Relaxed structures: P-1 HfZrO4(101) [baddeleyite (-101)] on Fm-3m NaBr(100)

3 cells of HfZrO4(101) on 6 of NaBr(100), with [11-1] along [011]; the film is strained by +4.0% and −4.7% in the plane and +1.1% along its normal. The learned potential PET-MAD placed the film on the substrate, for up to three pairs of terminations. DFT then relaxed up to 6 Å on each side of the interface, with the rest of the substrate held and the rest of the film rigid, and the same atoms of each slab alone.

The interface (42 Br, 30 Hf, 42 Na, 120 O and 30 Zr atoms), relaxed in r2SCAN+rVV10:
264
Lattice="8.3299 0 0 0 12.4949 0 0 0 53.76" pbc="T T F"
Br 2.084 2.077 7.062
Br 6.249 2.077 7.062
Br 2.084 6.242 7.062
Br 6.249 6.242 7.062
Br 2.084 10.407 7.062
Br 6.249 10.407 7.062
Na 0.003 4.162 7.192
Na 4.168 4.162 7.192
Na 0.003 8.327 7.192
Na 4.168 8.327 7.192
Na 0.003 12.492 7.192
Na 4.168 12.492 7.192
Na 2.091 2.085 10.053
Na 6.256 2.085 10.053
Br 0 4.162 10.091
Br 4.165 4.162 10.091
Na 2.091 6.25 10.053
Na 6.256 6.25 10.053
Br 0 8.327 10.091
Br 4.165 8.327 10.091
Na 2.091 10.415 10.053
Na 6.256 10.415 10.053
Br 0 12.492 10.091
Br 4.165 12.492 10.091
Na 0 0 13.023
Na 4.165 0 13.023
Br 2.083 2.083 13.023
Br 6.247 2.083 13.023
Na 0 4.165 13.023
Na 4.165 4.165 13.023
Br 2.083 6.247 13.023
Br 6.247 6.247 13.023
Na 0 8.33 13.023
Na 4.165 8.33 13.023
Br 2.083 10.412 13.023
Br 6.247 10.412 13.023
Br 0 0 15.968
Br 4.165 0 15.968
Na 2.083 2.083 15.968
Na 6.247 2.083 15.968
Br 0 4.165 15.968
Br 4.165 4.165 15.968
Na 2.083 6.247 15.968
Na 6.247 6.247 15.968
Br 0 8.33 15.968
Br 4.165 8.33 15.968
Na 2.083 10.412 15.968
Na 6.247 10.412 15.968
Na 0 0 18.913
Na 4.165 0 18.913
Br 2.083 2.083 18.913
Br 6.247 2.083 18.913
Na 0 4.165 18.913
Na 4.165 4.165 18.913
Br 2.083 6.247 18.913
Br 6.247 6.247 18.913
Na 0 8.33 18.913
Na 4.165 8.33 18.913
Br 2.083 10.412 18.913
Br 6.247 10.412 18.913
Na 2.054 2.112 21.848
Na 6.333 2.119 21.85
Br 4.127 4.126 21.846
Br 0.001 4.168 21.831
Na 2.001 6.321 21.848
Br 8.257 8.408 21.795
Na 2.187 10.34 21.813
Na 6.234 6.21 21.866
Br 4.186 8.287 21.874
Na 6.176 10.42 21.878
Br 0.091 12.442 21.86
Br 4.197 0.069 21.954
Na 3.395 4.472 24.587
Na 8.293 8.625 24.641
Br 1.497 6.412 24.71
Na 0.547 12.316 24.668
Na 4.676 0.346 24.89
Br 7.09 2.041 24.896
Br 5.74 5.927 24.889
Br 2.419 10.224 24.871
Br 6.356 10.576 24.871
Br 2.448 1.964 25.167
Na 8.116 4.466 25.797
Na 4.761 8.422 25.794
O 3.094 4.686 26.84
O 0.132 8.786 26.86
O 5.505 0.473 26.968
Zr 7.421 1.142 27.604
Zr 1.947 9.516 27.623
O 0.351 3.259 27.672
Zr 4.866 5.319 27.675
O 5.805 7.41 27.715
O 7.003 5.224 27.792
O 4.044 9.299 27.796
O 2.98 11.543 27.768
O 1.071 0.837 27.872
Zr 2.351 3.134 27.907
Zr 7.834 7.303 28.057
Zr 4.978 11.418 28.057
O 4.476 3.414 28.391
O 1.628 7.612 28.43
O 7.104 11.754 28.426
O 6.746 2.189 29.079
O 3.954 6.306 29.081
O 1.103 10.458 29.089
Hf 7.856 4.109 29.366
Hf 4.993 8.272 29.395
Hf 2.16 12.458 29.372
O 4.511 0.257 29.646
O 1.782 4.432 29.566
O 7.286 8.584 29.616
O 2.734 2.016 29.748
O 8.318 6.164 29.882
O 5.482 10.3 29.875
Hf 4.916 2.347 30.036
Hf 2.141 6.527 30.048
Hf 7.648 10.698 30.058
O 6.021 4.243 30.401
O 0.413 0.01 30.493
O 3.221 8.368 30.451
O 0.105 2.912 30.958
O 5.642 7.073 30.966
O 2.834 11.23 30.962
Zr 2.046 3.41 31.505
Zr 7.607 7.569 31.53
Zr 4.798 11.726 31.523
O 5.938 1.366 31.667
O 3.155 5.504 31.67
O 0.362 9.673 31.672
O 4.119 3.141 31.813
Zr 5.228 5.28 31.947
O 1.347 7.319 31.85
O 6.862 11.475 31.864
Zr 7.988 1.118 31.98
Zr 2.432 9.454 31.965
O 1.607 1.673 32.571
O 7.161 5.838 32.571
O 4.384 10.003 32.571
O 3.991 0.332 32.971
O 1.214 4.497 32.971
O 6.767 8.662 32.971
Hf 5.136 2.135 33.474
Hf 2.36 6.3 33.474
Hf 7.913 10.465 33.474
O 7.361 2.5 33.675
O 4.585 6.665 33.675
O 1.808 10.83 33.675
O 0.016 0.046 33.833
O 5.569 4.211 33.833
O 2.793 8.376 33.833
Hf 2.238 0.41 34.032
Hf 7.791 4.575 34.032
Hf 5.014 8.74 34.032
O 3.383 2.216 34.533
O 0.606 6.381 34.533
O 6.16 10.546 34.533
O 5.768 0.872 34.933
O 2.991 5.037 34.933
O 0.214 9.202 34.933
Zr 7.713 1.44 35.517
Zr 4.937 5.605 35.517
Zr 2.16 9.77 35.517
O 0.493 3.557 35.663
O 6.046 7.722 35.663
O 3.269 11.887 35.663
O 1.437 1.169 35.855
O 6.99 5.334 35.855
O 4.214 9.499 35.855
Zr 2.545 3.28 36.003
Zr 8.098 7.445 36.003
Zr 5.322 11.61 36.003
O 4.489 3.85 36.583
O 1.713 8.015 36.583
O 7.266 12.18 36.583
O 6.873 2.509 36.983
O 4.096 6.674 36.983
O 1.319 10.839 36.983
Hf 2.465 0.147 37.486
Hf 8.019 4.312 37.486
Hf 5.242 8.477 37.486
O 4.69 0.512 37.688
O 1.913 4.677 37.688
O 7.467 8.842 37.688
O 2.898 2.223 37.845
O 0.122 6.388 37.845
O 5.675 10.553 37.845
Hf 5.12 2.587 38.044
Hf 2.343 6.752 38.044
Hf 7.897 10.917 38.044
O 0.712 0.228 38.545
O 6.265 4.393 38.545
O 3.489 8.558 38.545
O 0.32 3.049 38.945
O 5.873 7.214 38.945
O 3.097 11.379 38.945
Zr 2.266 3.617 39.529
Zr 7.819 7.782 39.529
Zr 5.042 11.947 39.529
O 6.152 1.569 39.675
O 3.375 5.734 39.675
O 0.598 9.899 39.675
O 4.319 3.346 39.867
O 1.542 7.511 39.867
O 7.096 11.675 39.867
Zr 8.204 1.292 40.015
Zr 5.427 5.457 40.015
Zr 2.651 9.622 40.015
O 1.818 1.862 40.595
O 7.372 6.027 40.595
O 4.595 10.192 40.595
O 4.202 0.521 40.995
O 1.425 4.686 40.995
O 6.978 8.851 40.995
Hf 5.311 2.331 41.529
Hf 2.535 6.496 41.529
Hf 8.088 10.661 41.529
O 7.566 2.7 41.687
O 4.789 6.865 41.687
O 2.013 11.03 41.687
O 0.246 0.251 41.845
O 5.8 4.416 41.845
O 3.023 8.581 41.845
Hf 2.479 0.626 42.063
Hf 8.032 4.791 42.063
Hf 5.256 8.956 42.063
O 3.543 2.431 42.56
O 0.766 6.596 42.56
O 6.319 10.761 42.56
O 5.973 1.148 43.054
O 3.197 5.313 43.054
O 0.42 9.478 43.054
Zr 7.963 1.646 43.473
Zr 5.186 5.811 43.473
Zr 2.409 9.976 43.473
O 0.678 3.711 43.69
O 6.231 7.876 43.69
O 3.455 12.041 43.69
O 1.667 1.319 43.952
O 7.221 5.484 43.952
O 4.444 9.649 43.952
Zr 2.729 3.526 44.161
Zr 8.282 7.691 44.161
Zr 5.505 11.856 44.161
O 4.851 3.913 44.442
O 2.074 8.078 44.442
O 7.627 12.243 44.442
O 7.298 2.467 45.157
O 4.521 6.632 45.157
O 1.744 10.797 45.157
Hf 2.661 0.468 45.519
Hf 8.215 4.633 45.519
Hf 5.438 8.798 45.519
O 4.855 0.7 45.688
O 2.079 4.865 45.688
O 7.632 9.03 45.688
O 3.155 2.43 45.851
Hf 5.46 2.772 45.867
O 0.378 6.595 45.851
Hf 2.684 6.937 45.867
O 5.931 10.76 45.851
Hf 8.237 11.102 45.867
O 1.066 0.065 46.707
O 6.619 4.23 46.707
O 3.843 8.395 46.707

The strained slab of P-1 HfZrO4(101) [baddeleyite (-101)] alone (30 Hf, 120 O and 30 Zr atoms), relaxed in r2SCAN+rVV10:
180
Lattice="8.3299 0 0 0 12.4949 0 0 0 33.6" pbc="T T F"
O 5.822 0.432 6.858
O 3.045 4.598 6.859
O 0.268 8.762 6.859
Zr 7.548 1.123 7.74
O 0.255 3.217 7.74
Zr 4.772 5.288 7.741
O 5.807 7.382 7.741
Zr 1.995 9.453 7.741
O 3.031 11.546 7.741
O 6.867 5.17 7.85
O 1.312 1.004 7.851
O 4.09 9.335 7.85
Zr 2.261 3.14 8.032
Zr 7.814 7.305 8.032
Zr 5.037 11.47 8.033
O 4.417 3.409 8.488
O 1.639 7.574 8.488
O 7.192 11.74 8.489
O 6.716 2.131 9.153
O 3.939 6.295 9.154
O 1.162 10.461 9.153
Hf 7.784 4.123 9.387
Hf 5.007 8.288 9.387
Hf 2.23 12.453 9.387
O 4.524 0.258 9.616
O 1.747 4.423 9.616
O 7.3 8.588 9.616
O 2.737 2.002 9.884
O 8.29 6.167 9.884
O 5.514 10.331 9.884
Hf 4.9 2.351 10.113
Hf 2.123 6.516 10.114
Hf 7.677 10.681 10.114
O 0.444 0.049 10.474
O 5.997 4.215 10.473
O 3.22 8.38 10.473
O 0.089 2.912 11.001
O 5.643 7.077 11.002
O 2.866 11.242 11.001
Zr 2.037 3.392 11.556
Zr 7.591 7.557 11.556
Zr 4.814 11.722 11.556
O 5.932 1.337 11.714
O 3.155 5.502 11.714
O 0.379 9.667 11.714
O 4.116 3.145 11.893
O 1.34 7.31 11.893
O 6.893 11.475 11.893
Zr 8.002 1.118 12.003
Zr 5.225 5.284 12.003
Zr 2.448 9.448 12.003
O 1.615 1.667 12.614
O 7.169 5.832 12.614
O 4.392 9.997 12.614
O 3.999 0.327 13.014
O 1.222 4.492 13.014
O 6.775 8.657 13.014
Hf 5.144 2.129 13.517
Hf 2.368 6.294 13.517
Hf 7.921 10.459 13.517
O 7.369 2.494 13.719
O 4.593 6.659 13.719
O 1.816 10.824 13.719
O 0.024 0.04 13.876
O 5.577 4.205 13.876
O 2.801 8.37 13.876
Hf 2.246 0.405 14.075
Hf 7.799 4.569 14.075
Hf 5.022 8.734 14.075
O 3.391 2.21 14.576
O 0.614 6.375 14.576
O 6.168 10.54 14.576
O 5.776 0.866 14.976
O 2.999 5.031 14.976
O 0.222 9.196 14.976
Zr 7.721 1.434 15.56
Zr 4.945 5.599 15.56
Zr 2.168 9.764 15.56
O 0.501 3.552 15.706
O 6.054 7.717 15.706
O 3.277 11.882 15.706
O 1.445 1.163 15.898
O 6.998 5.328 15.898
O 4.222 9.493 15.898
Zr 2.553 3.275 16.046
Zr 8.106 7.44 16.046
Zr 5.33 11.605 16.046
O 4.497 3.844 16.626
O 1.721 8.009 16.626
O 7.274 12.174 16.626
O 6.881 2.504 17.026
O 4.104 6.669 17.026
O 1.327 10.834 17.026
Hf 2.473 0.141 17.529
Hf 8.027 4.306 17.529
Hf 5.25 8.471 17.529
O 4.698 0.506 17.731
O 1.921 4.671 17.731
O 7.475 8.836 17.731
O 2.906 2.217 17.888
O 0.13 6.382 17.888
O 5.683 10.547 17.888
Hf 5.128 2.582 18.087
Hf 2.351 6.746 18.087
Hf 7.905 10.911 18.087
O 0.72 0.222 18.588
O 6.273 4.387 18.588
O 3.496 8.552 18.588
O 0.328 3.043 18.988
O 5.881 7.208 18.988
O 3.105 11.373 18.988
Zr 2.274 3.611 19.572
Zr 7.827 7.776 19.572
Zr 5.05 11.941 19.572
O 6.16 1.564 19.718
O 3.383 5.729 19.718
O 0.606 9.894 19.718
O 4.327 3.34 19.91
O 1.55 7.505 19.91
O 7.104 11.67 19.91
Zr 8.212 1.287 20.058
Zr 5.435 5.452 20.058
Zr 2.659 9.617 20.058
O 1.826 1.856 20.638
O 7.38 6.021 20.638
O 4.603 10.186 20.638
O 4.21 0.516 21.038
O 1.433 4.681 21.038
O 6.986 8.846 21.038
Hf 5.319 2.325 21.572
Hf 2.543 6.49 21.572
Hf 8.096 10.655 21.572
O 7.574 2.695 21.73
O 4.797 6.859 21.73
O 2.021 11.024 21.73
O 0.255 0.246 21.888
O 5.808 4.411 21.888
O 3.031 8.576 21.888
Hf 2.487 0.62 22.106
Hf 8.04 4.785 22.106
Hf 5.264 8.95 22.106
O 3.551 2.425 22.603
O 0.774 6.59 22.603
O 6.327 10.755 22.603
O 5.981 1.142 23.097
O 3.205 5.307 23.097
O 0.428 9.472 23.097
Zr 7.971 1.64 23.516
Zr 5.194 5.805 23.516
Zr 2.417 9.97 23.516
O 0.686 3.705 23.733
O 6.239 7.87 23.733
O 3.463 12.035 23.733
O 1.675 1.313 23.995
O 7.229 5.478 23.995
O 4.452 9.643 23.995
Zr 2.737 3.52 24.204
Zr 8.29 7.685 24.204
Zr 5.513 11.85 24.204
O 4.859 3.908 24.485
O 2.082 8.072 24.485
O 7.635 12.237 24.485
O 7.306 2.461 25.2
O 4.529 6.626 25.2
O 1.752 10.791 25.2
Hf 2.669 0.462 25.562
Hf 8.223 4.627 25.562
Hf 5.446 8.792 25.562
O 4.863 0.694 25.731
O 2.087 4.859 25.731
O 7.64 9.024 25.731
O 3.163 2.425 25.894
Hf 5.468 2.767 25.91
O 0.386 6.59 25.894
Hf 2.692 6.931 25.91
O 5.939 10.755 25.894
Hf 8.245 11.096 25.91
O 1.074 0.059 26.75
O 6.627 4.224 26.75
O 3.851 8.389 26.75

The interface (42 Br, 30 Hf, 42 Na, 120 O and 30 Zr atoms), relaxed in r2SCAN+rVV10:
264
Lattice="8.3299 0 0 0 12.4949 0 0 0 53.76" pbc="T T F"
Br 2.084 2.077 6.994
Br 6.249 2.077 6.994
Br 2.084 6.242 6.994
Br 6.249 6.242 6.994
Br 2.084 10.407 6.994
Br 6.249 10.407 6.994
Na 0.003 4.162 7.123
Na 4.168 4.162 7.123
Na 0.003 8.327 7.123
Na 4.168 8.327 7.123
Na 0.003 12.492 7.123
Na 4.168 12.492 7.123
Na 2.091 2.085 9.985
Na 6.256 2.085 9.985
Br 0 4.162 10.022
Br 4.165 4.162 10.022
Na 2.091 6.25 9.985
Na 6.256 6.25 9.985
Br 0 8.327 10.022
Br 4.165 8.327 10.022
Na 2.091 10.415 9.985
Na 6.256 10.415 9.985
Br 0 12.492 10.022
Br 4.165 12.492 10.022
Na 0 0 12.955
Na 4.165 0 12.955
Br 2.083 2.083 12.955
Br 6.247 2.083 12.955
Na 0 4.165 12.955
Na 4.165 4.165 12.955
Br 2.083 6.247 12.955
Br 6.247 6.247 12.955
Na 0 8.33 12.955
Na 4.165 8.33 12.955
Br 2.083 10.412 12.955
Br 6.247 10.412 12.955
Br 0 0 15.9
Br 4.165 0 15.9
Na 2.083 2.083 15.9
Na 6.247 2.083 15.9
Br 0 4.165 15.9
Br 4.165 4.165 15.9
Na 2.083 6.247 15.9
Na 6.247 6.247 15.9
Br 0 8.33 15.9
Br 4.165 8.33 15.9
Na 2.083 10.412 15.9
Na 6.247 10.412 15.9
Na 0 0 18.845
Na 4.165 0 18.845
Br 2.083 2.083 18.845
Br 6.247 2.083 18.845
Na 0 4.165 18.845
Na 4.165 4.165 18.845
Br 2.083 6.247 18.845
Br 6.247 6.247 18.845
Na 0 8.33 18.845
Na 4.165 8.33 18.845
Br 2.083 10.412 18.845
Br 6.247 10.412 18.845
Br 4.167 4.21 21.741
Na 6.232 6.261 21.741
Br 8.284 8.341 21.726
Br 0.057 0.032 21.783
Na 2.123 2.174 21.755
Na 2.023 6.242 21.756
Na 2.044 10.371 21.767
Na 6.274 10.427 21.799
Br 4.15 12.491 21.766
Na 6.221 2.069 21.882
Br 8.285 4.181 21.933
Br 4.151 8.282 21.872
Na 4.16 0.141 24.636
Br 2.169 10.497 24.632
Na 0.519 0.295 24.686
Br 6.456 1.662 24.803
Br 2.463 2.489 24.834
Na 7.285 4.216 24.833
Na 4.069 8.304 24.788
Br 5.99 10.436 24.891
Br 0.297 6.714 25.007
Br 4.833 5.617 25.361
Na 2.338 5.1 26.028
Na 8.314 9.471 25.974
O 1.091 0.465 26.858
O 4.07 8.789 26.94
O 7.193 4.551 27.064
Hf 2.361 2.031 27.607
Hf 5.264 10.377 27.648
O 4.679 2.539 27.766
Hf 8.134 6.259 27.752
O 2.023 6.546 27.82
O 7.496 10.711 27.762
O 2.636 4.008 27.939
O 0.387 8.378 27.898
O 5.752 12.454 27.911
Hf 5.444 4.414 27.986
Hf 7.92 0.218 28.124
Hf 2.522 8.544 28.17
O 6.234 6.512 28.345
O 3.415 10.627 28.425
O 0.566 2.227 28.481
O 3.045 0.86 29.036
O 5.864 9.213 29.096
O 0.281 5.116 29.256
Zr 5.102 1.348 29.411
Zr 2.412 5.397 29.503
Zr 7.954 9.658 29.49
O 6.267 3.511 29.648
O 3.496 7.67 29.712
O 0.654 11.822 29.655
O 4.494 5.26 29.788
O 7.144 1.104 29.946
O 1.686 9.47 29.948
Zr 8.277 3.185 30.117
Zr 5.532 7.34 30.061
Zr 2.725 11.524 30.09
O 7.527 7.824 30.491
O 4.688 12.031 30.546
O 1.922 3.666 30.593
O 4.335 2.403 31.022
O 7.116 10.715 31.039
O 1.606 6.556 31.057
Hf 8.191 0.047 31.529
Hf 5.427 4.197 31.517
Hf 2.671 8.382 31.552
O 2.108 0.415 31.727
O 4.911 8.745 31.732
O 7.651 4.578 31.766
O 0.329 2.12 31.911
O 5.884 6.295 31.859
O 3.13 10.467 31.911
Hf 2.581 2.48 32.085
Hf 8.16 6.655 32.057
Hf 5.347 10.835 32.066
O 6.476 0.149 32.59
O 3.7 4.314 32.59
O 0.923 8.478 32.59
O 6.084 2.97 32.991
O 3.308 7.134 32.991
O 0.531 11.299 32.991
Zr 8.03 3.537 33.575
Zr 5.253 7.702 33.575
Zr 2.477 11.867 33.575
O 3.586 1.49 33.72
O 0.809 5.655 33.72
O 6.363 9.82 33.72
O 1.754 3.266 33.912
O 7.307 7.431 33.912
O 4.53 11.596 33.912
Zr 5.638 1.213 34.06
Zr 2.862 5.378 34.06
Zr 0.085 9.543 34.06
O 7.583 1.783 34.641
O 4.806 5.947 34.641
O 2.03 10.112 34.641
O 1.636 0.442 35.041
O 7.189 4.607 35.041
O 4.413 8.772 35.041
Hf 2.782 2.244 35.543
Hf 0.005 6.409 35.543
Hf 5.559 10.574 35.543
O 5.007 2.609 35.745
O 2.23 6.774 35.745
O 7.783 10.939 35.745
O 5.992 0.155 35.903
O 3.215 4.32 35.903
O 0.439 8.485 35.903
Hf 8.213 0.52 36.102
Hf 5.437 4.685 36.102
Hf 2.66 8.85 36.102
O 1.028 2.325 36.602
O 6.582 6.49 36.602
O 3.805 10.655 36.602
O 3.413 0.982 37.003
O 0.637 5.146 37.003
O 6.19 9.311 37.003
Zr 5.359 1.549 37.587
Zr 2.582 5.714 37.587
Zr 8.136 9.879 37.587
O 6.468 3.667 37.733
O 3.692 7.832 37.733
O 0.915 11.997 37.733
O 7.412 1.278 37.925
O 4.636 5.443 37.925
O 1.859 9.608 37.925
Zr 0.191 3.39 38.072
Zr 5.744 7.555 38.072
Zr 2.967 11.72 38.072
O 2.135 3.959 38.653
O 7.688 8.124 38.653
O 4.912 12.289 38.653
O 4.518 2.619 39.053
O 1.742 6.784 39.053
O 7.295 10.949 39.053
Hf 0.111 0.256 39.555
Hf 5.664 4.421 39.555
Hf 2.888 8.586 39.555
O 2.336 0.621 39.757
O 7.889 4.786 39.757
O 5.112 8.951 39.757
O 0.544 2.332 39.915
O 6.097 6.497 39.915
O 3.321 10.662 39.915
Hf 2.766 2.697 40.114
Hf 8.319 6.862 40.114
Hf 5.542 11.027 40.114
O 6.687 0.338 40.614
O 3.911 4.502 40.614
O 1.134 8.667 40.614
O 6.295 3.158 41.015
O 3.519 7.323 41.015
O 0.742 11.488 41.015
Zr 8.237 3.71 41.632
Zr 5.46 7.875 41.632
Zr 2.683 12.04 41.632
O 3.794 1.689 41.742
O 1.018 5.854 41.742
O 6.571 10.019 41.742
O 1.979 3.489 41.918
O 7.532 7.654 41.918
O 4.755 11.819 41.918
Zr 5.872 1.431 42.075
Zr 3.095 5.596 42.075
Zr 0.318 9.761 42.075
O 7.815 1.915 42.636
O 5.039 6.08 42.636
O 2.262 10.245 42.636
O 1.917 0.618 43.163
O 7.47 4.783 43.163
O 4.693 8.948 43.163
Hf 3.01 2.479 43.523
Hf 0.233 6.644 43.523
Hf 5.787 10.809 43.523
O 5.168 2.827 43.749
O 2.392 6.992 43.749
O 7.945 11.157 43.749
O 6.157 0.408 44.017
O 3.38 4.573 44.017
O 0.604 8.738 44.017
Hf 0.126 0.701 44.25
Hf 5.679 4.865 44.25
Hf 2.903 9.03 44.25
O 1.191 2.69 44.486
O 6.744 6.855 44.486
O 3.967 11.02 44.486
O 3.491 1.431 45.165
O 0.714 5.597 45.165
O 6.267 9.761 45.165
Zr 5.665 1.691 45.597
Zr 2.888 5.856 45.597
Zr 0.112 10.021 45.597
O 6.607 3.797 45.778
O 3.83 7.962 45.778
O 1.053 12.127 45.778
O 7.659 1.579 45.911
Zr 0.374 3.72 45.888
O 4.882 5.744 45.911
Zr 5.927 7.885 45.888
O 2.106 9.909 45.911
Zr 3.15 12.05 45.888
O 4.876 0.229 46.78
O 2.1 4.394 46.78
O 7.653 8.559 46.78

The strained slab of P-1 HfZrO4(101) [baddeleyite (-101)] alone (30 Hf, 120 O and 30 Zr atoms), relaxed in r2SCAN+rVV10:
180
Lattice="8.3299 0 0 0 12.4949 0 0 0 33.6" pbc="T T F"
O 1.286 0.601 6.862
O 6.84 4.766 6.863
O 4.063 8.932 6.862
Hf 2.45 2.058 7.693
O 4.722 2.408 7.718
Hf 8.004 6.224 7.693
O 1.944 6.572 7.718
Hf 5.227 10.389 7.693
O 7.498 10.737 7.718
O 3.036 4.147 7.873
O 0.261 8.313 7.873
O 5.813 12.478 7.873
Hf 8.019 0.205 8.045
Hf 5.243 4.37 8.045
Hf 2.466 8.536 8.045
O 0.616 2.365 8.413
O 6.169 6.53 8.412
O 3.391 10.694 8.412
O 3.039 0.918 9.126
O 0.263 5.083 9.127
O 5.816 9.249 9.127
Zr 5.165 1.304 9.4
Zr 2.389 5.469 9.4
Zr 7.942 9.634 9.4
O 6.231 3.504 9.607
O 3.455 7.669 9.607
O 0.678 11.834 9.606
O 7.222 1.123 9.868
O 4.446 5.288 9.868
O 1.669 9.453 9.869
Zr 8.268 3.186 10.09
Zr 5.492 7.351 10.09
Zr 2.715 11.516 10.09
O 1.931 3.68 10.504
O 7.485 7.845 10.504
O 4.708 12.01 10.504
O 4.353 2.398 11.002
O 1.576 6.564 11.002
O 7.129 10.728 11.002
Hf 8.192 0.038 11.496
Hf 5.415 4.203 11.497
Hf 2.639 8.368 11.497
O 2.102 0.419 11.71
O 7.655 4.584 11.711
O 4.878 8.749 11.71
O 0.333 2.131 11.875
O 5.887 6.296 11.875
O 3.11 10.461 11.875
Hf 2.586 2.5 12.033
Hf 8.14 6.665 12.032
Hf 5.363 10.83 12.033
O 6.471 0.152 12.56
O 3.694 4.317 12.56
O 0.918 8.482 12.56
O 6.079 2.973 12.96
O 3.303 7.138 12.96
O 0.526 11.303 12.96
Zr 8.025 3.541 13.544
Zr 5.248 7.706 13.544
Zr 2.472 11.871 13.544
O 3.581 1.493 13.69
O 0.804 5.658 13.69
O 6.357 9.823 13.69
O 1.748 3.27 13.882
O 7.302 7.434 13.882
O 4.525 11.599 13.882
Zr 5.633 1.216 14.03
Zr 2.857 5.381 14.03
Zr 0.08 9.546 14.03
O 7.578 1.786 14.61
O 4.801 5.951 14.61
O 2.024 10.116 14.61
O 1.631 0.445 15.01
O 7.184 4.61 15.01
O 4.408 8.775 15.01
Hf 2.777 2.248 15.513
Hf 0 6.413 15.513
Hf 5.553 10.578 15.513
O 5.002 2.613 15.715
O 2.225 6.778 15.715
O 7.778 10.943 15.715
O 5.987 0.159 15.873
O 3.21 4.324 15.873
O 0.433 8.489 15.873
Hf 8.208 0.523 16.072
Hf 5.431 4.688 16.072
Hf 2.655 8.853 16.072
O 1.023 2.329 16.572
O 6.577 6.494 16.572
O 3.8 10.659 16.572
O 3.408 0.985 16.973
O 0.631 5.15 16.973
O 6.185 9.315 16.973
Zr 5.354 1.553 17.557
Zr 2.577 5.718 17.557
Zr 8.13 9.883 17.557
O 6.463 3.67 17.702
O 3.686 7.835 17.702
O 0.91 12 17.702
O 7.407 1.282 17.894
O 4.631 5.447 17.894
O 1.854 9.611 17.894
Zr 0.185 3.393 18.042
Zr 5.739 7.558 18.042
Zr 2.962 11.723 18.042
O 2.13 3.963 18.622
O 7.683 8.128 18.622
O 4.907 12.293 18.622
O 4.513 2.622 19.022
O 1.736 6.787 19.022
O 7.29 10.952 19.022
Hf 0.106 0.26 19.525
Hf 5.659 4.425 19.525
Hf 2.882 8.59 19.525
O 2.33 0.625 19.727
O 7.884 4.79 19.727
O 5.107 8.955 19.727
O 0.539 2.336 19.885
O 6.092 6.501 19.885
O 3.315 10.666 19.885
Hf 2.76 2.7 20.084
Hf 8.314 6.865 20.084
Hf 5.537 11.03 20.084
O 6.682 0.341 20.584
O 3.905 4.506 20.584
O 1.129 8.671 20.584
O 6.29 3.162 20.985
O 3.513 7.327 20.985
O 0.737 11.492 20.985
Zr 8.231 3.714 21.602
Zr 5.455 7.878 21.602
Zr 2.678 12.043 21.602
O 3.789 1.692 21.712
O 1.012 5.857 21.712
O 6.566 10.022 21.712
O 1.974 3.493 21.888
O 7.527 7.658 21.888
O 4.75 11.823 21.888
Zr 5.867 1.434 22.045
Zr 3.09 5.599 22.045
Zr 0.313 9.764 22.045
O 7.81 1.919 22.606
O 5.034 6.083 22.606
O 2.257 10.248 22.606
O 1.912 0.622 23.133
O 7.465 4.787 23.133
O 4.688 8.951 23.133
Hf 3.005 2.482 23.493
Hf 0.228 6.647 23.493
Hf 5.781 10.812 23.493
O 5.163 2.831 23.719
O 2.386 6.995 23.719
O 7.94 11.16 23.719
O 6.152 0.411 23.987
O 3.375 4.576 23.987
O 0.598 8.741 23.987
Hf 0.121 0.704 24.219
Hf 5.674 4.869 24.219
Hf 2.898 9.034 24.219
O 1.186 2.693 24.455
O 6.739 6.859 24.455
O 3.962 11.023 24.455
O 3.486 1.435 25.135
O 0.709 5.6 25.135
O 6.262 9.765 25.135
Zr 5.66 1.694 25.567
Zr 2.883 5.859 25.567
Zr 0.107 10.024 25.567
O 6.601 3.801 25.748
O 3.825 7.966 25.748
O 1.048 12.131 25.748
O 7.654 1.583 25.881
Zr 0.369 3.723 25.858
O 4.877 5.747 25.881
Zr 5.922 7.888 25.858
O 2.1 9.912 25.881
Zr 3.145 12.053 25.858
O 4.871 0.232 26.75
O 2.094 4.397 26.75
O 7.648 8.562 26.75
